Relaxed point defects in ZrO2 (Pbcn)

Each is one defect in a periodic cell, named by the atoms that it adds and removes. Nearby atoms may have rearranged, and its site needn't be the most stable one. Unless it was free, the lattice is the bulk crystal's, which may come from another functional.

One interstitial He atom (HeO16Zr8), relaxed in r2SCAN with the lattice free:
25
Lattice="5.2322 -0.4279 5.15 5.2498 0.4327 -5.1655 -0.0065 4.8973 4.6821" pbc="T T T"
Zr 4.981 1.396 -3.85
O 3.857 0.276 -2.343
O 6.113 0.801 -0.412
O 4.329 4.477 -0.079
O 3.57 1.849 0.113
O 8.695 1.783 0.173
He 2.443 0.154 0.667
Zr 2.837 3.626 1.072
Zr 8.049 3.608 1.078
Zr 5.006 0.955 1.312
O 6.509 4.949 1.895
O 1.26 2.289 2.067
O 6.498 2.304 2.076
O 3.94 2.501 2.571
O 9.187 2.515 2.556
O 3.832 -0.155 2.796
Zr 5.428 3.847 3.366
Zr 2.344 1.185 3.591
Zr 7.608 1.218 3.566
O 1.681 3.042 4.484
O 6.968 3.051 4.473
O 6.034 0.436 4.671
O 4.375 3.969 5.124
O 6.551 4.538 7.002
Zr 5.419 3.445 8.492
